Relaxed surfaces of Fe3Ni (Pm-3n)

Miller indices refer to the conventional cell with roughly a = 4.6 Å. A slab's termination, or an adsorbate's site, needn't be the most stable one. Unless it was free, the lattice is the bulk crystal's, which may come from another functional.

A (100) slab (18 Fe and 6 Ni atoms, net moment 55.6 μB), relaxed in r2SCAN with the first 8 atoms held:
24
Lattice="4.5382 0 0 0 4.5382 0 0 0 26.62" pbc="T T F"
Fe 0 2.269 11.608
Ni 0 0 12.743
Fe 2.269 1.135 12.743
Fe 2.269 3.404 12.743
Fe 0 2.269 13.877
Fe 1.135 0 15.012
Fe 3.404 0 15.012
Ni 2.269 2.269 15.012
Fe 0 2.269 7.064
Ni 0 0 8.177
Fe 2.269 1.135 8.275
Fe 2.269 3.403 8.275
Fe 0 2.269 9.294
Fe 1.133 0 10.482
Fe 3.405 0 10.482
Ni 2.269 2.269 10.495
Fe 0 2.269 16.205
Ni 0 0 17.245
Fe 2.269 1.135 17.228
Fe 2.269 3.403 17.228
Fe 0 2.269 18.597
Fe 1.141 0 19.385
Fe 3.397 0 19.385
Ni 2.269 2.269 19.413

A (100) slab (36 Fe and 12 Ni atoms, net moment 111.4 μB), relaxed in r2SCAN:
48
Lattice="6.418 0 0 0 6.418 0 0 0 27.7546" pbc="T T F"
Fe 1.604 1.604 7.101
Ni 0.025 0.025 8.284
Fe 3.989 0.834 8.331
Fe 5.638 2.375 8.331
Ni 3.184 3.184 8.284
Fe 0.834 3.989 8.331
Fe 2.375 5.638 8.331
Fe 4.813 4.813 9.07
Fe 1.604 1.604 9.338
Fe 5.608 0.791 10.511
Fe 4.019 2.418 10.511
Ni 6.416 3.211 10.507
Fe 2.418 4.019 10.511
Fe 0.791 5.608 10.511
Ni 3.211 6.416 10.507
Fe 4.813 4.813 11.507
Fe 1.604 1.604 11.638
Ni 3.211 3.211 12.749
Ni 6.416 6.416 12.749
Fe 4.01 0.803 12.752
Fe 5.617 2.406 12.752
Fe 0.803 4.01 12.752
Fe 2.406 5.617 12.752
Fe 4.813 4.813 13.821
Fe 1.604 1.604 13.934
Ni 3.207 0.002 15.006
Fe 5.615 0.801 15.002
Fe 4.012 2.408 15.002
Ni 0.002 3.207 15.006
Fe 2.408 4.012 15.002
Fe 0.801 5.615 15.002
Fe 4.813 4.813 16.116
Fe 1.604 1.604 16.248
Ni 0.002 0.002 17.248
Fe 4 0.81 17.244
Fe 5.627 2.399 17.244
Ni 3.207 3.207 17.248
Fe 0.81 4 17.244
Fe 2.399 5.627 17.244
Fe 4.813 4.813 18.416
Fe 1.604 1.604 18.685
Fe 5.584 0.78 19.424
Fe 4.043 2.429 19.424
Fe 2.429 4.043 19.424
Fe 0.78 5.584 19.424
Ni 6.393 3.234 19.471
Ni 3.234 6.393 19.471
Fe 4.813 4.813 20.653

A (111) slab (48 Fe and 16 Ni atoms, net moment 151.3 μB), relaxed in r2SCAN:
64
Lattice="6.418 0 0 0 11.1162 0 0 0 24.6205" pbc="T T F"
Ni 0.007 0.002 7.28
Fe 3.813 0.303 7.763
Fe 1.558 2.088 7.77
Fe 4.229 2.979 7.792
Fe 0.489 5.957 7.78
Fe 4.93 7.747 7.788
Fe 1.033 8.714 7.759
Ni 6.406 3.726 8.473
Ni 3.218 9.246 8.5
Fe 1.617 0.107 9.039
Fe 5.539 1.315 9.036
Fe 2.499 4.156 8.966
Fe 4.723 5.652 8.97
Fe 2.338 6.868 8.983
Fe 5.727 9.694 9.041
Ni 3.203 1.864 9.726
Ni 0.004 7.393 9.728
Fe 4.796 3.756 10.337
Fe 0.846 5.082 10.337
Fe 3.983 7.831 10.347
Fe 0.769 2.304 10.354
Fe 1.602 9.295 10.359
Fe 4.048 10.64 10.363
Ni 0.007 0.001 11.027
Ni 3.203 5.557 11.004
Fe 4.815 1.867 11.648
Fe 2.416 0.455 11.66
Fe 2.397 3.241 11.653
Fe 5.63 6.014 11.654
Fe 1.605 7.423 11.661
Fe 5.602 8.788 11.656
Ni 6.41 3.709 12.305
Ni 3.216 9.26 12.316
Fe 0.793 1.397 12.96
Fe 4.025 4.181 12.964
Fe 1.604 5.546 12.959
Fe 3.997 6.955 12.967
Fe 0.812 9.727 12.967
Fe 4.812 11.101 12.972
Ni 3.202 1.852 13.594
Ni 0.006 7.412 13.616
Fe 5.579 2.329 14.257
Fe 1.607 3.674 14.262
Fe 5.644 5.138 14.273
Fe 2.363 7.887 14.283
Fe 4.831 9.213 14.284
Fe 2.44 10.665 14.267
Ni 3.205 5.576 14.892
Ni 0.006 11.105 14.894
Fe 4.088 0.538 15.585
Fe 1.592 1.746 15.582
Fe 3.9 3.275 15.579
Fe 0.871 6.101 15.638
Fe 4.904 7.317 15.65
Fe 0.71 8.813 15.655
Ni 6.409 3.723 16.121
Ni 3.221 9.243 16.147
Fe 4.697 5.222 16.833
Fe 2.72 7.012 16.84
Fe 5.398 9.99 16.828
Fe 5.814 1.549 16.857
Fe 2.176 4.255 16.861
Fe 1.651 10.881 16.85
Ni 3.202 1.851 17.34

A (211) slab (36 Fe and 12 Ni atoms, net moment 113 μB), relaxed in r2SCAN:
48
Lattice="6.418 0 0 0 7.8604 0 0 0 24.3299" pbc="T T F"
Fe 2.154 3.517 7.188
Fe 4.264 7.447 7.188
Fe 1.67 0.494 7.456
Fe 4.747 4.425 7.456
Ni 6.371 2.561 7.661
Ni 0.047 6.492 7.661
Fe 3.843 2.044 8.037
Fe 2.575 5.974 8.037
Fe 5.566 0.712 8.944
Fe 0.852 4.642 8.944
Fe 1.609 1.901 9.332
Fe 4.809 5.832 9.332
Ni 3.222 0.003 9.44
Ni 3.196 3.933 9.44
Fe 5.624 3.302 9.848
Fe 0.794 7.232 9.848
Fe 4.017 1.979 10.796
Fe 2.4 5.909 10.796
Ni 0.003 1.314 11.239
Fe 1.597 3.265 11.222
Ni 6.415 5.244 11.239
Fe 4.821 7.195 11.222
Fe 2.406 0.661 11.71
Fe 4.011 4.591 11.71
Fe 5.615 3.269 12.62
Fe 0.802 7.199 12.62
Fe 4.806 0.666 13.108
Ni 3.212 2.616 13.091
Fe 1.612 4.596 13.108
Ni 3.206 6.547 13.091
Fe 0.809 1.952 13.534
Fe 5.609 5.882 13.534
Fe 2.415 0.628 14.481
Fe 4.003 4.559 14.481
Ni 0.013 3.927 14.89
Ni 6.405 7.857 14.89
Fe 4.818 2.029 14.998
Fe 1.6 5.959 14.998
Fe 2.357 3.218 15.386
Fe 4.061 7.148 15.386
Fe 0.634 1.886 16.292
Fe 5.784 5.816 16.292
Ni 3.162 1.369 16.669
Ni 3.256 5.299 16.669
Fe 4.879 3.436 16.873
Fe 1.539 7.366 16.873
Fe 5.363 0.414 17.142
Fe 1.055 4.344 17.142

A (210) slab (72 Fe and 24 Ni atoms, net moment 224.2 μB), relaxed in r2SCAN:
96
Lattice="4.5382 0 0 0 20.2954 0 0 0 26.3172" pbc="T T F"
Ni 0 20.196 7.258
Fe 0 4.234 7.68
Fe 0 14.386 7.683
Fe 2.269 0.488 7.987
Fe 2.269 5.545 8.033
Fe 2.269 10.522 8.037
Fe 2.269 15.696 8.034
Ni 2.269 3.096 8.124
Ni 2.269 13.268 8.157
Fe 1.142 8.136 8.268
Fe 3.396 8.136 8.268
Fe 1.153 18.274 8.26
Fe 3.385 18.274 8.26
Fe 0 2.119 8.555
Fe 0 12.308 8.614
Ni 0 6.111 9.057
Ni 0 16.267 9.064
Fe 0 10.156 9.508
Fe 0 0.048 9.621
Fe 2.269 11.628 10.041
Fe 2.269 1.489 10.066
Fe 1.135 4.049 10.126
Fe 3.403 4.049 10.126
Fe 2.269 6.546 10.098
Fe 1.135 14.219 10.144
Fe 3.403 14.219 10.144
Fe 2.269 16.709 10.092
Ni 2.269 9.128 10.185
Ni 2.269 19.297 10.181
Fe 0 8.158 10.67
Fe 0 18.308 10.68
Ni 0 2.032 11.125
Ni 0 12.172 11.115
Fe 0 6.09 11.624
Fe 0 16.241 11.634
Fe 2.269 2.527 12.131
Ni 2.269 5.07 12.138
Fe 2.269 7.594 12.145
Fe 1.132 10.165 12.143
Fe 3.406 10.165 12.143
Fe 2.269 12.677 12.127
Fe 2.269 17.743 12.147
Fe 1.133 0.018 12.166
Fe 3.405 0.018 12.166
Ni 2.269 15.225 12.153
Fe 0 4.054 12.639
Fe 0 14.205 12.645
Ni 0 8.118 13.156
Ni 0 18.266 13.162
Fe 0 2.035 13.678
Fe 0 12.179 13.672
Ni 2.269 1.019 14.179
Fe 2.269 3.562 14.187
Fe 1.133 6.07 14.151
Fe 3.405 6.07 14.151
Fe 2.269 8.641 14.17
Ni 2.269 11.159 14.164
Fe 2.269 13.707 14.191
Fe 1.132 16.219 14.175
Fe 3.406 16.219 14.175
Fe 2.269 18.79 14.172
Fe 0 -0.001 14.694
Fe 0 10.143 14.683
Ni 0 4.056 15.192
Ni 0 14.212 15.202
Fe 0 8.076 15.637
Fe 0 18.226 15.647
Ni 2.269 7.087 16.136
Ni 2.269 17.256 16.132
Fe 1.135 2.039 16.191
Fe 3.403 2.039 16.191
Fe 2.269 9.675 16.225
Fe 1.135 12.165 16.173
Fe 3.403 12.165 16.173
Fe 2.269 19.838 16.219
Fe 2.269 4.599 16.251
Fe 2.269 14.756 16.276
Fe 0 6.04 16.696
Fe 0 16.228 16.81
Ni 0 10.117 17.253
Ni 0 20.273 17.26
Fe 0 14.076 17.703
Fe 0 3.97 17.762
Fe 1.142 18.248 18.05
Fe 3.396 18.248 18.05
Fe 1.153 8.11 18.057
Fe 3.385 8.11 18.057
Ni 2.269 2.993 18.193
Ni 2.269 13.116 18.161
Fe 2.269 0.544 18.284
Fe 2.269 5.6 18.33
Fe 2.269 10.688 18.283
Fe 2.269 15.862 18.28
Fe 0 1.854 18.637
Fe 0 11.998 18.635
Ni 0 6.188 19.059

A (110) slab (48 Fe and 16 Ni atoms, net moment 151.5 μB), relaxed in r2SCAN:
64
Lattice="6.418 0 0 0 9.0764 0 0 0 26.9759" pbc="T T F"
Fe 4.776 5.496 7.455
Fe 4.776 8.119 7.455
Fe 2.335 6.807 7.828
Fe 2.204 2.269 7.906
Fe 0.966 4.553 7.892
Fe 0.966 9.062 7.892
Ni 0.057 6.807 8.576
Ni 3.135 0.059 8.696
Ni 0.046 2.269 8.733
Ni 3.135 4.479 8.696
Fe 3.978 2.269 9.409
Fe 3.988 6.807 9.413
Fe 5.688 0.052 9.458
Fe 5.688 4.486 9.458
Fe 1.599 1.142 10.35
Fe 1.599 3.396 10.35
Fe 1.615 5.673 10.307
Fe 1.615 7.941 10.307
Fe 5.562 2.269 11.082
Fe 4.026 4.552 11.065
Fe 5.618 6.807 11.053
Fe 4.026 9.063 11.065
Ni 3.214 2.269 11.893
Ni 6.412 4.539 11.888
Ni 3.222 6.807 11.884
Ni 6.412 9.075 11.888
Fe 0.78 2.269 12.693
Fe 2.415 4.541 12.686
Fe 0.802 6.807 12.683
Fe 2.415 9.073 12.686
Fe 4.811 1.133 13.498
Fe 4.811 3.405 13.498
Fe 4.816 5.671 13.478
Fe 4.816 7.943 13.478
Fe 0.794 0.003 14.29
Fe 2.407 2.269 14.293
Fe 0.794 4.535 14.29
Fe 2.429 6.807 14.283
Ni 3.215 0.001 15.088
Ni 6.405 2.269 15.091
Ni 3.215 4.537 15.088
Ni 6.413 6.807 15.082
Fe 5.601 0.014 15.911
Fe 4.009 2.269 15.923
Fe 5.601 4.525 15.911
Fe 4.065 6.807 15.894
Fe 1.61 5.68 16.626
Fe 1.61 7.934 16.626
Fe 1.594 1.135 16.669
Fe 1.594 3.403 16.669
Fe 3.939 4.59 17.518
Fe 3.939 9.025 17.518
Fe 5.639 2.269 17.563
Fe 5.649 6.807 17.567
Ni 3.163 6.807 18.243
Ni 0.074 4.598 18.28
Ni 0.074 9.017 18.28
Ni 3.152 2.269 18.4
Fe 2.243 0.015 19.084
Fe 0.874 2.269 19.148
Fe 2.243 4.523 19.084
Fe 1.005 6.807 19.07
Fe 4.851 0.957 19.521
Fe 4.851 3.581 19.521

A (321) slab (54 Fe and 18 Ni atoms, net moment 169.9 μB), relaxed in r2SCAN:
72
Lattice="7.8604 0 0 2.6201 9.8036 0 0 0 24.4495" pbc="T T F"
Fe 3.075 1.477 7.117
Fe 7.41 8.93 7.325
Fe 2.198 4.97 7.447
Fe 0.833 0.222 7.493
Ni 1.214 2.785 7.549
Ni 5.159 2.869 7.564
Fe 7.08 4.434 7.594
Fe 6.047 6.932 7.745
Fe 3.141 7.42 8.177
Fe 4.65 5.184 8.395
Fe 7.19 1.675 8.539
Fe 8.541 6.547 8.483
Ni 5.275 9.087 8.531
Ni 9.276 9.053 8.619
Fe 4.53 0.926 8.871
Fe 3.306 3.381 8.988
Fe 1.973 1.599 9.548
Fe 8.44 4.076 9.47
Fe 5.935 3.137 9.817
Ni 2.594 5.609 9.829
Ni 6.548 5.63 9.83
Fe 7.268 8.01 9.805
Fe 4.535 7.207 10.045
Fe 3.304 9.623 10.134
Fe 5.902 0.515 10.691
Fe 9.836 7.87 10.73
Ni 3.943 2.093 11.034
Ni 7.86 2.098 11.004
Fe 4.6 4.555 11.041
Fe 5.918 9.44 10.988
Fe 1.944 3.684 11.311
Fe 8.51 6.131 11.323
Fe 7.198 4.382 11.928
Fe 5.878 6.844 11.906
Fe 1.97 1.038 12.219
Fe 3.27 5.965 12.23
Ni 3.93 8.403 12.225
Ni 7.86 8.403 12.225
Fe 7.223 0.159 12.543
Fe 5.903 2.62 12.522
Fe 4.591 0.871 13.126
Fe 3.297 3.319 13.139
Fe 8.501 2.447 13.409
Ni 5.24 4.905 13.446
Ni 9.158 4.909 13.415
Fe 9.803 7.367 13.461
Fe 5.885 8.936 13.72
Fe 7.199 6.488 13.759
Fe 4.556 7.183 14.316
Fe 3.326 9.6 14.404
Ni 2.646 1.394 14.621
Ni 6.553 1.373 14.62
Fe 7.166 3.865 14.633
Fe 8.453 8.796 14.645
Fe 3.267 5.403 14.902
Fe 4.66 2.927 14.98
Fe 1.934 3.621 15.461
Fe 8.571 6.076 15.578
Ni 6.445 7.753 15.83
Fe 5.91 5.328 15.911
Ni 2.585 7.72 15.918
Fe 4.56 0.456 15.966
Fe 0.59 1.819 16.055
Fe 4.719 9.386 16.272
Fe 7.053 0.07 16.704
Fe 6.02 2.568 16.856
Ni 7.942 4.134 16.886
Ni 4.026 4.218 16.901
Fe 3.042 2.033 17.003
Fe 4.408 6.781 16.956
Fe 8.311 7.876 17.125
Fe 2.166 5.525 17.332

A (221) slab (42 Fe and 14 Ni atoms, net moment 132.4 μB), relaxed in r2SCAN with the first 20 atoms held:
56
Lattice="6.418 0 0 3.209 9.6269 0 0 0 24.3509" pbc="T T F"
Fe 0.802 0.267 10.474
Fe 2.407 5.081 10.474
Ni 3.209 7.488 10.474
Fe 4.813 3.744 10.852
Ni 3.209 0 11.23
Fe 2.407 2.407 11.23
Fe 7.22 7.22 11.23
Fe 4.813 5.883 11.608
Ni 6.418 2.139 11.986
Fe 7.22 4.546 11.986
Fe 8.825 9.36 11.986
Fe 4.813 8.022 12.365
Fe 4.011 1.872 12.743
Ni 3.209 4.279 12.743
Fe 2.407 6.685 12.743
Fe 1.604 0.535 13.121
Fe 5.616 4.011 13.499
Ni 6.418 6.418 13.499
Fe 7.22 8.825 13.499
Fe 1.604 2.674 13.877
Fe 1.614 2.268 7.3
Fe 4.269 1.287 7.504
Fe 5.916 6.185 7.468
Ni 6.439 8.577 7.636
Fe 1.54 4.616 7.924
Fe 3.845 8.392 8.136
Fe 5.494 3.606 8.152
Ni 6.392 1.073 8.34
Fe 8.052 6.835 8.672
Ni 3.238 3.215 8.92
Fe 4.052 5.676 8.902
Fe 2.498 0.806 8.958
Fe 8.029 9.031 9.384
Fe 7.152 2.97 9.72
Fe 5.53 7.764 9.674
Ni 6.403 5.358 9.753
Fe 4.799 1.588 10.133
Fe 4.066 6.151 14.248
Ni 3.218 8.569 14.234
Fe 5.657 1.347 14.268
Fe 8.029 4.854 14.599
Ni 3.205 1.06 14.97
Fe 3.932 3.46 15.008
Fe 5.547 8.273 15.055
Fe 8.052 7.034 15.364
Ni 6.46 3.219 15.726
Fe 0.865 0.723 15.835
Fe 5.686 5.531 15.808
Fe 8.094 9.263 16.081
Ni 3.249 5.315 16.375
Fe 2.226 2.812 16.54
Fe 3.866 7.669 16.587
Fe 4.733 1.955 16.765
Ni 6.461 7.466 17.067
Fe 2.76 0.253 17.236
Fe 7.522 5.144 17.191

A (310) slab (48 Fe and 16 Ni atoms, net moment 149.7 μB), relaxed in r2SCAN with the first 22 atoms held:
64
Lattice="4.5382 0 0 0 14.351 0 0 0 25.6208" pbc="T T F"
Fe 1.135 9.328 11.017
Fe 3.404 9.328 11.017
Fe 0 1.076 11.375
Fe 2.269 11.84 11.375
Ni 2.269 0 11.734
Ni 0 7.176 11.734
Fe 2.269 2.511 12.093
Fe 0 13.275 12.093
Fe 1.135 5.023 12.452
Fe 3.404 5.023 12.452
Fe 2.269 7.534 12.81
Fe 0 11.122 12.81
Ni 0 2.87 13.169
Ni 2.269 10.046 13.169
Fe 0 8.969 13.528
Fe 2.269 12.557 13.528
Fe 1.135 0.718 13.887
Fe 3.404 0.718 13.887
Fe 2.269 3.229 14.246
Fe 0 6.817 14.246
Ni 2.269 5.74 14.604
Ni 0 12.916 14.604
Fe 0 14.21 7.188
Ni 0 5.618 7.595
Ni 2.269 13.082 7.566
Fe 2.269 1.099 7.731
Fe 0 12.055 7.924
Fe 1.155 3.577 8.31
Fe 3.383 3.577 8.31
Fe 2.269 6.082 8.406
Fe 0 9.77 8.603
Ni 0 1.487 8.84
Ni 2.269 8.603 8.91
Fe 2.269 11.088 9.037
Fe 0 7.577 9.229
Fe 1.135 13.657 9.64
Fe 3.403 13.657 9.64
Fe 2.269 1.776 9.919
Fe 0 5.411 9.961
Ni 0 11.489 10.316
Ni 2.269 4.312 10.355
Fe 2.269 6.794 10.614
Fe 0 3.248 10.717
Fe 0 4.658 14.948
Fe 2.269 8.267 15.012
Fe 1.134 10.749 15.295
Fe 3.404 10.749 15.295
Fe 0 2.489 15.627
Fe 2.269 13.308 15.749
Ni 2.269 1.454 15.98
Ni 0 8.566 16.104
Fe 2.269 3.999 16.409
Fe 0 0.347 16.501
Fe 1.143 6.439 16.691
Fe 3.395 6.439 16.691
Fe 0 12.433 17.063
Fe 2.269 9.006 17.189
Ni 2.269 11.426 17.393
Ni 0 4.346 17.467
Fe 0 10.254 17.718
Fe 2.269 14.125 17.883
Fe 1.137 2.206 18.007
Fe 3.401 2.206 18.007
Fe 2.269 4.692 18.53
